Relaxed structures from a DFT study of interstitial F at the coherent twin boundary on (10-12) in Ru (P63/mmc)

They can include metastable forms and reference structures, such as a clean host or a free molecule. Learned potentials proposed many of the starting structures, and made any amorphous part.

A guest at one site (FRu264), relaxed in r2SCAN:
265
Lattice="8.1128 -6.3332 0 8.1128 6.3332 0 0 0 34.8499" pbc="T T T"
Ru 2.705 -0.401 0.431
Ru 5.41 -0.396 0.435
Ru 8.11 -0.393 0.435
Ru 10.817 -0.393 0.437
Ru 13.525 -0.393 0.435
Ru 8.112 5.937 0.435
Ru 8.112 -4.146 0.949
Ru 10.817 -4.147 0.942
Ru 5.41 2.187 0.949
Ru 5.41 -4.142 0.954
Ru 8.112 2.191 0.954
Ru 10.817 2.187 0.95
Ru 4.059 -2.139 1.994
Ru 6.757 -2.136 1.989
Ru 9.46 -2.136 1.975
Ru 12.175 -2.136 1.975
Ru 6.765 4.197 1.989
Ru 9.463 4.195 1.994
Ru 1.35 0.451 2.53
Ru 4.059 0.451 2.53
Ru 6.76 0.46 2.535
Ru 9.458 0.465 2.525
Ru 12.176 0.465 2.525
Ru 14.874 0.46 2.535
Ru 10.817 -3.867 3.547
Ru 8.103 -3.866 3.574
Ru 5.415 -3.85 3.583
Ru 5.419 2.468 3.574
Ru 8.107 2.483 3.583
Ru 10.817 2.483 3.589
Ru 10.817 -1.265 4.032
Ru 2.705 -1.273 4.083
Ru 5.412 -1.269 4.095
Ru 8.114 -1.27 4.081
Ru 13.52 -1.27 4.081
Ru 8.11 5.064 4.095
Ru 1.337 0.718 5.156
Ru 4.072 0.718 5.156
Ru 6.766 0.714 5.175
Ru 9.467 0.735 5.156
Ru 12.168 0.735 5.156
Ru 14.869 0.714 5.175
Ru 9.434 -3.045 5.574
Ru 12.201 -3.045 5.574
Ru 4.06 -3.027 5.7
Ru 6.776 -3.036 5.7
Ru 6.746 3.297 5.7
Ru 9.462 3.306 5.7
Ru 10.817 -0.885 6.555
Ru 2.705 -1.04 6.677
Ru 5.414 -1.043 6.685
Ru 8.118 -1.034 6.667
Ru 13.516 -1.034 6.667
Ru 8.108 5.29 6.685
Ru 2.705 1.507 7.197
Ru 8.146 -4.609 7.346
Ru 5.376 1.724 7.346
Ru 8.109 1.711 7.336
Ru 10.817 1.703 7.321
Ru 13.526 1.711 7.336
F 10.817 -2.658 7.694
Ru 4.055 -2.756 8.644
Ru 6.742 -2.767 8.646
Ru 1.361 -0.168 8.641
Ru 4.048 -0.168 8.641
Ru 6.773 -0.165 8.64
Ru 9.449 -0.152 8.63
Ru 12.186 -0.152 8.63
Ru 14.861 -0.165 8.64
Ru 6.78 3.566 8.646
Ru 9.467 3.577 8.644
Ru 9.283 -2.723 9.059
Ru 12.351 -2.723 9.059
Ru 8.071 -4.711 10.02
Ru 2.705 1.636 10.014
Ru 5.451 1.622 10.02
Ru 8.13 1.685 9.964
Ru 10.817 1.686 9.961
Ru 13.505 1.685 9.964
Ru 2.705 -1.03 10.61
Ru 5.409 -1.031 10.61
Ru 8.119 -1.01 10.639
Ru 10.817 -1.023 10.606
Ru 13.515 -1.01 10.639
Ru 8.113 5.302 10.61
Ru 4.055 -3.03 11.58
Ru 6.752 -3.03 11.595
Ru 9.452 -3.026 11.622
Ru 12.182 -3.026 11.622
Ru 6.77 3.303 11.595
Ru 9.467 3.303 11.58
Ru 1.35 0.714 12.132
Ru 4.059 0.714 12.132
Ru 6.755 0.732 12.135
Ru 9.46 0.731 12.122
Ru 12.174 0.731 12.122
Ru 14.88 0.732 12.135
Ru 2.705 -1.276 13.199
Ru 5.41 -1.272 13.195
Ru 8.112 -1.265 13.203
Ru 10.817 -1.273 13.195
Ru 13.523 -1.265 13.203
Ru 8.112 5.061 13.195
Ru 5.406 -3.86 13.69
Ru 8.107 -3.859 13.704
Ru 10.817 -3.864 13.71
Ru 5.415 2.474 13.704
Ru 8.116 2.473 13.69
Ru 10.817 2.479 13.686
Ru 9.467 0.457 14.748
Ru 12.168 0.457 14.748
Ru 1.35 0.452 14.754
Ru 4.059 0.452 14.754
Ru 6.762 0.451 14.758
Ru 14.873 0.451 14.758
Ru 4.056 -2.139 15.288
Ru 6.76 -2.137 15.29
Ru 9.466 -2.141 15.29
Ru 12.169 -2.141 15.29
Ru 6.762 4.196 15.29
Ru 9.466 4.194 15.288
Ru 5.408 -4.146 16.322
Ru 8.114 -4.145 16.327
Ru 10.817 -4.15 16.33
Ru 5.408 2.188 16.327
Ru 8.114 2.187 16.322
Ru 10.817 2.188 16.323
Ru 2.705 -0.397 16.843
Ru 5.41 -0.398 16.845
Ru 8.114 -0.397 16.842
Ru 10.817 -0.395 16.841
Ru 13.521 -0.397 16.842
Ru 8.112 5.935 16.845
Ru 4.057 -2.415 17.903
Ru 6.76 -2.418 17.907
Ru 9.465 -2.418 17.906
Ru 12.169 -2.418 17.906
Ru 6.762 3.915 17.907
Ru 9.465 3.918 17.903
Ru 6.76 -5.002 18.425
Ru 9.465 -5.003 18.428
Ru 4.057 1.33 18.428
Ru 6.762 1.331 18.425
Ru 9.465 1.33 18.425
Ru 12.169 1.33 18.425
Ru 2.705 -0.678 19.462
Ru 5.409 -0.678 19.461
Ru 8.113 -0.678 19.461
Ru 10.817 -0.677 19.461
Ru 13.521 -0.678 19.461
Ru 8.113 5.656 19.461
Ru 5.409 -3.27 19.998
Ru 8.114 -3.271 19.999
Ru 10.817 -3.271 19.999
Ru 5.408 3.062 19.999
Ru 8.113 3.063 19.998
Ru 10.817 3.063 19.999
Ru 1.352 1.044 21.056
Ru 4.057 1.044 21.056
Ru 6.761 1.044 21.055
Ru 9.465 1.044 21.054
Ru 12.17 1.044 21.054
Ru 14.874 1.044 21.055
Ru 4.057 -1.546 21.547
Ru 6.761 -1.546 21.547
Ru 9.465 -1.545 21.547
Ru 12.17 -1.545 21.547
Ru 6.761 4.788 21.547
Ru 9.465 4.787 21.547
Ru 5.409 -3.535 22.623
Ru 8.113 -3.535 22.624
Ru 10.817 -3.535 22.624
Ru 5.409 2.798 22.624
Ru 8.113 2.798 22.623
Ru 10.817 2.798 22.623
Ru 8.113 -6.117 23.155
Ru 2.705 0.216 23.156
Ru 5.409 0.217 23.155
Ru 8.113 0.217 23.154
Ru 10.817 0.217 23.154
Ru 13.522 0.217 23.154
Ru 4.057 -1.779 24.12
Ru 6.762 -1.779 24.121
Ru 9.465 -1.779 24.12
Ru 12.169 -1.779 24.12
Ru 6.76 4.555 24.121
Ru 9.465 4.554 24.12
Ru 6.761 -4.511 24.758
Ru 9.465 -4.511 24.757
Ru 4.057 1.822 24.757
Ru 6.761 1.822 24.758
Ru 9.465 1.822 24.757
Ru 12.169 1.822 24.757
Ru 5.409 -2.66 26.064
Ru 8.113 -2.66 26.064
Ru 10.817 -2.661 26.064
Ru 2.705 -0.072 26.063
Ru 5.409 -0.072 26.063
Ru 8.113 -0.072 26.062
Ru 10.817 -0.072 26.065
Ru 13.522 -0.072 26.062
Ru 5.409 3.673 26.064
Ru 8.113 3.673 26.064
Ru 10.817 3.673 26.063
Ru 8.113 6.261 26.063
Ru 6.761 -4.51 27.37
Ru 9.465 -4.511 27.369
Ru 4.057 1.822 27.369
Ru 6.761 1.823 27.37
Ru 9.465 1.823 27.37
Ru 12.169 1.823 27.37
Ru 4.057 -1.778 28.007
Ru 6.761 -1.778 28.007
Ru 9.465 -1.777 28.007
Ru 12.17 -1.777 28.007
Ru 6.761 4.555 28.007
Ru 9.465 4.555 28.007
Ru 8.113 -6.116 28.972
Ru 2.705 0.218 28.973
Ru 5.409 0.218 28.972
Ru 8.113 0.218 28.974
Ru 10.817 0.217 28.973
Ru 13.522 0.218 28.974
Ru 5.409 -3.534 29.504
Ru 8.113 -3.534 29.503
Ru 10.817 -3.534 29.503
Ru 5.409 2.799 29.503
Ru 8.113 2.799 29.504
Ru 10.817 2.799 29.504
Ru 4.057 -1.544 30.58
Ru 6.761 -1.544 30.58
Ru 9.465 -1.544 30.579
Ru 12.17 -1.544 30.579
Ru 6.76 4.789 30.58
Ru 9.465 4.789 30.58
Ru 1.353 1.046 31.072
Ru 4.056 1.046 31.072
Ru 6.762 1.045 31.073
Ru 9.465 1.046 31.074
Ru 12.169 1.046 31.074
Ru 14.873 1.045 31.073
Ru 5.409 -3.268 32.13
Ru 8.113 -3.27 32.126
Ru 10.817 -3.269 32.126
Ru 5.409 3.063 32.126
Ru 8.113 3.065 32.13
Ru 10.817 3.065 32.131
Ru 2.705 -0.676 32.665
Ru 5.409 -0.676 32.666
Ru 8.113 -0.675 32.667
Ru 10.817 -0.675 32.665
Ru 13.522 -0.675 32.667
Ru 8.112 5.658 32.666
Ru 6.761 -5 33.702
Ru 9.465 -5.003 33.699
Ru 4.057 1.33 33.699
Ru 6.761 1.334 33.702
Ru 9.465 1.336 33.705
Ru 12.17 1.336 33.705
Ru 4.057 -2.415 34.223
Ru 6.762 -2.414 34.221
Ru 9.465 -2.415 34.216
Ru 12.169 -2.415 34.216
Ru 6.76 3.919 34.221
Ru 9.465 3.918 34.223

A guest at one site (FRu264), relaxed in r2SCAN:
265
Lattice="8.1128 -6.3332 0 8.1128 6.3332 0 0 0 34.8499" pbc="T T T"
Ru 2.704 -0.41 0.43
Ru 5.409 -0.402 0.432
Ru 8.112 -0.401 0.437
Ru 10.819 -0.401 0.437
Ru 13.522 -0.402 0.432
Ru 8.114 5.923 0.43
Ru 8.112 -4.156 0.941
Ru 10.819 -4.156 0.941
Ru 5.411 -4.152 0.953
Ru 5.407 2.181 0.953
Ru 8.113 2.179 0.954
Ru 10.818 2.179 0.954
Ru 4.055 -2.15 1.992
Ru 6.755 -2.139 1.982
Ru 9.465 -2.15 1.974
Ru 12.175 -2.139 1.982
Ru 6.763 4.184 1.992
Ru 9.465 4.188 1.994
Ru 4.063 0.437 2.527
Ru 14.867 0.437 2.527
Ru 1.352 0.451 2.531
Ru 6.755 0.457 2.524
Ru 9.465 0.456 2.528
Ru 12.176 0.457 2.524
Ru 8.093 -3.877 3.543
Ru 10.838 -3.877 3.543
Ru 5.411 -3.873 3.586
Ru 5.407 2.46 3.586
Ru 8.111 2.467 3.587
Ru 10.819 2.467 3.587
Ru 2.709 -1.28 4.088
Ru 5.414 -1.284 4.086
Ru 8.103 -1.275 4.067
Ru 10.828 -1.275 4.067
Ru 13.516 -1.284 4.086
Ru 8.109 5.053 4.088
Ru 1.352 0.722 5.161
Ru 4.083 0.697 5.15
Ru 6.773 0.706 5.17
Ru 9.465 0.715 5.162
Ru 12.158 0.706 5.17
Ru 14.848 0.697 5.15
Ru 9.465 -2.951 5.462
Ru 4.061 -3.05 5.696
Ru 6.778 -3.047 5.698
Ru 12.153 -3.047 5.698
Ru 6.757 3.283 5.696
Ru 9.465 3.292 5.699
Ru 8.098 -0.988 6.65
Ru 10.833 -0.988 6.65
Ru 2.711 -1.068 6.678
Ru 5.425 -1.067 6.683
Ru 13.505 -1.067 6.683
Ru 8.106 5.266 6.678
Ru 7.941 -4.835 7.254
Ru 2.877 1.498 7.254
Ru 5.418 1.694 7.335
Ru 8.124 1.704 7.332
Ru 10.807 1.704 7.332
Ru 13.513 1.694 7.335
F 9.465 -3.449 7.425
Ru 1.352 -0.169 8.625
Ru 6.781 -0.16 8.644
Ru 12.15 -0.16 8.644
Ru 9.465 -0.131 8.637
Ru 9.465 3.578 8.643
Ru 4.066 -2.772 8.654
Ru 6.769 -2.757 8.666
Ru 12.161 -2.757 8.666
Ru 4.068 -0.199 8.651
Ru 14.863 -0.199 8.651
Ru 6.752 3.561 8.654
Ru 9.465 -2.589 9.239
Ru 8.094 -4.684 10.009
Ru 2.724 1.649 10.009
Ru 5.402 1.695 9.966
Ru 8.116 1.703 9.97
Ru 10.815 1.703 9.97
Ru 13.529 1.695 9.966
Ru 2.705 -1.018 10.611
Ru 5.433 -1.011 10.628
Ru 13.497 -1.011 10.628
Ru 8.113 5.315 10.611
Ru 8.123 -0.977 10.652
Ru 10.808 -0.977 10.652
Ru 4.066 -3.008 11.572
Ru 6.76 -3.02 11.592
Ru 12.171 -3.02 11.592
Ru 6.752 3.326 11.572
Ru 9.465 3.32 11.58
Ru 9.465 -3.01 11.683
Ru 1.352 0.73 12.134
Ru 4.056 0.736 12.11
Ru 14.874 0.736 12.11
Ru 6.747 0.76 12.137
Ru 9.465 0.752 12.133
Ru 12.184 0.76 12.137
Ru 2.705 -1.256 13.198
Ru 5.411 -1.25 13.199
Ru 13.52 -1.25 13.199
Ru 8.109 -1.246 13.218
Ru 10.822 -1.246 13.218
Ru 8.113 5.077 13.198
Ru 5.405 -3.84 13.694
Ru 8.1 -3.844 13.717
Ru 10.831 -3.844 13.717
Ru 5.412 2.493 13.694
Ru 8.109 2.497 13.688
Ru 10.822 2.497 13.688
Ru 1.352 0.474 14.751
Ru 4.059 0.464 14.753
Ru 6.759 0.477 14.756
Ru 9.465 0.476 14.753
Ru 12.172 0.477 14.756
Ru 14.871 0.464 14.753
Ru 4.058 -2.119 15.286
Ru 6.759 -2.121 15.296
Ru 9.465 -2.125 15.296
Ru 12.171 -2.121 15.296
Ru 6.76 4.214 15.286
Ru 9.465 4.21 15.289
Ru 5.409 -4.129 16.326
Ru 8.114 -4.132 16.332
Ru 10.817 -4.132 16.332
Ru 5.409 2.204 16.326
Ru 8.113 2.205 16.325
Ru 10.818 2.205 16.325
Ru 2.705 -0.382 16.844
Ru 5.409 -0.381 16.845
Ru 8.113 -0.38 16.845
Ru 10.818 -0.38 16.845
Ru 13.522 -0.381 16.845
Ru 8.112 5.951 16.844
Ru 4.057 -2.402 17.907
Ru 6.761 -2.402 17.909
Ru 9.465 -2.403 17.909
Ru 12.17 -2.402 17.909
Ru 6.761 3.931 17.907
Ru 9.465 3.934 17.902
Ru 6.76 -4.988 18.428
Ru 9.465 -4.99 18.43
Ru 4.058 1.345 18.428
Ru 6.762 1.347 18.425
Ru 9.465 1.343 18.426
Ru 12.169 1.347 18.425
Ru 2.704 -0.664 19.463
Ru 5.409 -0.664 19.462
Ru 8.113 -0.664 19.463
Ru 10.818 -0.664 19.463
Ru 13.521 -0.664 19.462
Ru 8.113 5.669 19.463
Ru 5.409 -3.258 20
Ru 8.113 -3.258 20.002
Ru 10.817 -3.258 20.002
Ru 5.409 3.075 20
Ru 8.113 3.076 19.999
Ru 10.817 3.076 19.999
Ru 6.761 -5.277 21.056
Ru 1.352 1.055 21.057
Ru 4.057 1.056 21.056
Ru 6.761 1.056 21.056
Ru 9.465 1.056 21.054
Ru 12.17 1.056 21.056
Ru 4.057 -1.535 21.548
Ru 6.761 -1.534 21.548
Ru 9.465 -1.535 21.548
Ru 12.17 -1.534 21.548
Ru 6.761 4.799 21.548
Ru 9.465 4.799 21.548
Ru 5.409 -3.525 22.624
Ru 8.113 -3.525 22.625
Ru 10.817 -3.525 22.625
Ru 5.409 2.808 22.624
Ru 8.113 2.808 22.624
Ru 10.817 2.808 22.624
Ru 8.113 -6.107 23.155
Ru 2.705 0.226 23.155
Ru 5.409 0.226 23.154
Ru 8.113 0.226 23.153
Ru 10.817 0.226 23.153
Ru 13.522 0.226 23.154
Ru 4.057 -1.769 24.121
Ru 6.761 -1.769 24.122
Ru 9.465 -1.77 24.121
Ru 12.169 -1.769 24.122
Ru 6.761 4.564 24.121
Ru 9.465 4.563 24.121
Ru 6.761 -4.505 24.759
Ru 9.465 -4.505 24.758
Ru 4.057 1.828 24.759
Ru 6.761 1.827 24.759
Ru 9.465 1.828 24.758
Ru 12.17 1.827 24.759
Ru 5.408 -2.656 26.063
Ru 8.114 -2.656 26.063
Ru 10.817 -2.656 26.063
Ru 2.705 -0.068 26.064
Ru 5.409 -0.068 26.064
Ru 8.113 -0.068 26.064
Ru 10.817 -0.068 26.064
Ru 13.522 -0.068 26.064
Ru 5.409 3.677 26.063
Ru 8.113 3.677 26.062
Ru 10.818 3.677 26.062
Ru 8.113 6.265 26.064
Ru 6.761 -4.508 27.37
Ru 9.465 -4.507 27.37
Ru 4.057 1.825 27.37
Ru 6.761 1.826 27.371
Ru 9.465 1.826 27.371
Ru 12.17 1.826 27.371
Ru 4.057 -1.78 28.008
Ru 6.761 -1.777 28.007
Ru 9.465 -1.778 28.007
Ru 12.17 -1.777 28.007
Ru 6.761 4.554 28.008
Ru 9.465 4.554 28.007
Ru 8.113 -6.118 28.97
Ru 2.704 0.216 28.97
Ru 5.409 0.217 28.971
Ru 8.114 0.216 28.972
Ru 10.817 0.216 28.972
Ru 13.522 0.217 28.971
Ru 5.409 -3.536 29.503
Ru 8.113 -3.536 29.503
Ru 10.817 -3.536 29.503
Ru 5.409 2.797 29.503
Ru 8.113 2.797 29.504
Ru 10.818 2.797 29.504
Ru 4.057 -1.546 30.58
Ru 6.761 -1.547 30.58
Ru 9.465 -1.546 30.58
Ru 12.169 -1.547 30.58
Ru 6.761 4.787 30.58
Ru 9.465 4.787 30.58
Ru 1.352 1.043 31.071
Ru 4.057 1.042 31.071
Ru 6.761 1.042 31.073
Ru 9.465 1.042 31.074
Ru 12.169 1.042 31.073
Ru 14.874 1.042 31.071
Ru 5.409 -3.274 32.127
Ru 8.113 -3.275 32.125
Ru 10.818 -3.275 32.125
Ru 5.409 3.059 32.127
Ru 8.113 3.06 32.13
Ru 10.817 3.06 32.13
Ru 2.705 -0.682 32.665
Ru 5.41 -0.681 32.665
Ru 8.113 -0.681 32.665
Ru 10.817 -0.681 32.665
Ru 13.521 -0.681 32.665
Ru 8.113 5.651 32.665
Ru 6.76 -5.006 33.7
Ru 9.465 -5.01 33.697
Ru 4.058 1.327 33.7
Ru 6.762 1.329 33.703
Ru 9.465 1.332 33.707
Ru 12.169 1.329 33.703
Ru 4.059 -2.419 34.223
Ru 6.761 -2.423 34.217
Ru 9.465 -2.422 34.217
Ru 12.17 -2.423 34.217
Ru 6.759 3.914 34.223
Ru 9.465 3.913 34.224

A guest at one site (FRu264), relaxed in r2SCAN:
265
Lattice="8.1128 -6.3332 0 8.1128 6.3332 0 0 0 34.8499" pbc="T T T"
Ru 2.708 -0.397 0.44
Ru 5.409 -0.395 0.447
Ru 10.817 -0.395 0.447
Ru 13.518 -0.397 0.44
Ru 8.113 5.93 0.431
Ru 8.113 -0.391 0.451
Ru 5.41 -4.143 0.959
Ru 8.113 -4.145 0.956
Ru 10.817 -4.143 0.959
Ru 5.408 2.189 0.963
Ru 8.113 2.184 0.957
Ru 10.818 2.189 0.963
Ru 4.057 -2.131 1.993
Ru 6.763 -2.132 2.005
Ru 9.463 -2.132 2.005
Ru 12.169 -2.131 1.993
Ru 6.76 4.197 1.998
Ru 9.466 4.197 1.998
Ru 1.352 0.459 2.524
Ru 4.058 0.459 2.54
Ru 6.761 0.46 2.546
Ru 9.465 0.46 2.546
Ru 12.168 0.459 2.54
Ru 14.874 0.459 2.524
Ru 5.41 -3.855 3.591
Ru 8.113 -3.855 3.582
Ru 10.816 -3.855 3.591
Ru 5.406 2.47 3.592
Ru 8.113 2.479 3.595
Ru 10.82 2.47 3.592
Ru 2.715 -1.277 4.084
Ru 5.408 -1.264 4.099
Ru 8.113 -1.265 4.109
Ru 10.818 -1.264 4.099
Ru 13.511 -1.277 4.084
Ru 8.113 5.055 4.083
Ru 1.401 0.714 5.103
Ru 14.825 0.714 5.103
Ru 4.052 0.732 5.166
Ru 6.762 0.727 5.177
Ru 9.464 0.727 5.177
Ru 12.174 0.732 5.166
Ru 4.066 -3.016 5.701
Ru 6.757 -3.028 5.7
Ru 9.469 -3.028 5.7
Ru 12.16 -3.016 5.701
Ru 6.749 3.304 5.69
Ru 9.477 3.304 5.69
Ru 2.706 -1.027 6.67
Ru 5.422 -0.993 6.675
Ru 8.113 -1.029 6.704
Ru 10.804 -0.993 6.675
Ru 13.521 -1.027 6.67
Ru 8.113 5.237 6.694
Ru 8.113 -4.909 7.008
Ru 2.696 1.706 7.309
Ru 5.393 1.723 7.318
Ru 8.113 1.747 7.323
Ru 10.833 1.723 7.318
Ru 13.53 1.706 7.309
F 8.113 -3.671 8.64
Ru 4.007 -2.753 8.64
Ru 12.219 -2.753 8.64
Ru 6.498 -2.475 8.64
Ru 9.728 -2.475 8.64
Ru 1.343 -0.153 8.64
Ru 14.883 -0.153 8.64
Ru 4.035 -0.14 8.64
Ru 12.191 -0.14 8.64
Ru 6.762 -0.045 8.64
Ru 9.464 -0.045 8.64
Ru 6.768 3.619 8.64
Ru 9.459 3.619 8.64
Ru 2.696 1.706 9.972
Ru 5.393 1.723 9.962
Ru 8.113 1.747 9.957
Ru 10.833 1.723 9.962
Ru 13.53 1.706 9.972
Ru 8.113 -4.909 10.272
Ru 2.706 -1.027 10.61
Ru 5.422 -0.993 10.606
Ru 8.113 -1.029 10.577
Ru 10.804 -0.993 10.606
Ru 13.521 -1.027 10.61
Ru 8.113 5.237 10.587
Ru 4.066 -3.016 11.579
Ru 6.757 -3.028 11.581
Ru 9.469 -3.028 11.581
Ru 12.16 -3.016 11.579
Ru 6.749 3.304 11.59
Ru 9.477 3.304 11.59
Ru 4.052 0.732 12.114
Ru 6.762 0.727 12.103
Ru 9.464 0.727 12.103
Ru 12.174 0.732 12.114
Ru 1.401 0.714 12.178
Ru 14.825 0.714 12.178
Ru 2.715 -1.277 13.196
Ru 5.408 -1.264 13.181
Ru 8.113 -1.265 13.171
Ru 10.818 -1.264 13.181
Ru 13.511 -1.277 13.196
Ru 8.113 5.055 13.198
Ru 5.41 -3.855 13.69
Ru 8.113 -3.855 13.698
Ru 10.816 -3.855 13.69
Ru 5.406 2.47 13.689
Ru 8.113 2.479 13.685
Ru 10.82 2.47 13.689
Ru 4.058 0.459 14.74
Ru 6.761 0.46 14.734
Ru 9.465 0.46 14.734
Ru 12.168 0.459 14.74
Ru 1.352 0.459 14.757
Ru 14.874 0.459 14.757
Ru 4.057 -2.131 15.288
Ru 6.763 -2.132 15.275
Ru 9.463 -2.132 15.275
Ru 12.169 -2.131 15.288
Ru 6.76 4.197 15.282
Ru 9.466 4.197 15.282
Ru 5.41 -4.143 16.321
Ru 8.113 -4.145 16.324
Ru 10.817 -4.143 16.321
Ru 5.408 2.189 16.317
Ru 8.113 2.184 16.323
Ru 10.818 2.189 16.317
Ru 2.708 -0.397 16.84
Ru 5.409 -0.395 16.834
Ru 8.113 -0.391 16.829
Ru 10.817 -0.395 16.834
Ru 13.518 -0.397 16.84
Ru 8.113 5.93 16.849
Ru 4.057 -2.416 17.904
Ru 6.762 -2.414 17.9
Ru 9.465 -2.414 17.9
Ru 12.169 -2.416 17.904
Ru 6.761 3.918 17.902
Ru 9.466 3.918 17.902
Ru 6.761 -4.999 18.422
Ru 9.465 -4.999 18.422
Ru 4.057 1.335 18.421
Ru 6.76 1.335 18.418
Ru 9.466 1.335 18.418
Ru 12.169 1.335 18.421
Ru 2.705 -0.675 19.458
Ru 5.409 -0.674 19.455
Ru 8.113 -0.675 19.457
Ru 10.817 -0.674 19.455
Ru 13.521 -0.675 19.458
Ru 8.113 5.659 19.46
Ru 5.409 -3.269 19.996
Ru 8.113 -3.267 19.995
Ru 10.817 -3.269 19.996
Ru 5.408 3.065 19.997
Ru 8.113 3.065 19.997
Ru 10.818 3.065 19.997
Ru 1.352 1.047 21.051
Ru 4.057 1.047 21.051
Ru 6.761 1.047 21.05
Ru 9.465 1.047 21.05
Ru 12.169 1.047 21.051
Ru 14.874 1.047 21.051
Ru 4.057 -1.542 21.546
Ru 6.761 -1.542 21.545
Ru 9.465 -1.542 21.545
Ru 12.169 -1.542 21.546
Ru 6.761 4.79 21.546
Ru 9.465 4.79 21.546
Ru 5.409 -3.532 22.622
Ru 8.113 -3.532 22.622
Ru 10.817 -3.532 22.622
Ru 5.409 2.8 22.623
Ru 8.113 2.8 22.623
Ru 10.818 2.8 22.623
Ru 8.113 -6.114 23.153
Ru 2.704 0.22 23.154
Ru 5.409 0.22 23.153
Ru 8.113 0.219 23.153
Ru 10.817 0.22 23.153
Ru 13.522 0.22 23.154
Ru 4.057 -1.776 24.12
Ru 6.761 -1.776 24.12
Ru 9.465 -1.776 24.12
Ru 12.169 -1.776 24.12
Ru 6.761 4.556 24.12
Ru 9.465 4.556 24.12
Ru 6.761 -4.507 24.758
Ru 9.465 -4.507 24.758
Ru 4.056 1.825 24.758
Ru 6.761 1.826 24.758
Ru 9.465 1.826 24.758
Ru 12.17 1.825 24.758
Ru 5.409 -2.657 26.065
Ru 8.113 -2.657 26.065
Ru 10.817 -2.657 26.065
Ru 2.705 -0.068 26.065
Ru 5.408 -0.068 26.065
Ru 8.113 -0.068 26.065
Ru 10.818 -0.068 26.065
Ru 13.521 -0.068 26.065
Ru 5.408 3.676 26.065
Ru 8.113 3.676 26.065
Ru 10.818 3.676 26.065
Ru 8.113 6.264 26.065
Ru 6.761 -4.507 27.373
Ru 9.465 -4.507 27.373
Ru 4.056 1.825 27.373
Ru 6.761 1.826 27.373
Ru 9.465 1.826 27.373
Ru 12.17 1.825 27.373
Ru 4.057 -1.776 28.01
Ru 6.761 -1.776 28.011
Ru 9.465 -1.776 28.011
Ru 12.169 -1.776 28.01
Ru 6.761 4.556 28.01
Ru 9.465 4.556 28.01
Ru 8.113 -6.114 28.977
Ru 2.704 0.22 28.976
Ru 5.409 0.22 28.978
Ru 8.113 0.219 28.977
Ru 10.817 0.22 28.978
Ru 13.522 0.22 28.976
Ru 5.409 -3.532 29.508
Ru 8.113 -3.532 29.508
Ru 10.817 -3.532 29.508
Ru 5.409 2.8 29.507
Ru 8.113 2.8 29.507
Ru 10.818 2.8 29.507
Ru 4.057 -1.542 30.585
Ru 6.761 -1.542 30.586
Ru 9.465 -1.542 30.586
Ru 12.169 -1.542 30.585
Ru 6.761 4.79 30.584
Ru 9.465 4.79 30.584
Ru 1.352 1.047 31.079
Ru 4.057 1.047 31.079
Ru 6.761 1.047 31.08
Ru 9.465 1.047 31.08
Ru 12.169 1.047 31.079
Ru 14.874 1.047 31.079
Ru 5.409 -3.269 32.134
Ru 8.113 -3.267 32.135
Ru 10.817 -3.269 32.134
Ru 5.408 3.065 32.134
Ru 8.113 3.065 32.134
Ru 10.818 3.065 32.134
Ru 2.705 -0.675 32.672
Ru 5.409 -0.674 32.675
Ru 8.113 -0.675 32.673
Ru 10.817 -0.674 32.675
Ru 13.521 -0.675 32.672
Ru 8.113 5.659 32.67
Ru 6.761 -4.999 33.709
Ru 9.465 -4.999 33.709
Ru 4.057 1.335 33.71
Ru 6.76 1.335 33.713
Ru 9.466 1.335 33.713
Ru 12.169 1.335 33.71
Ru 4.057 -2.416 34.226
Ru 6.762 -2.414 34.231
Ru 9.465 -2.414 34.231
Ru 12.169 -2.416 34.226
Ru 6.761 3.918 34.229
Ru 9.466 3.918 34.229
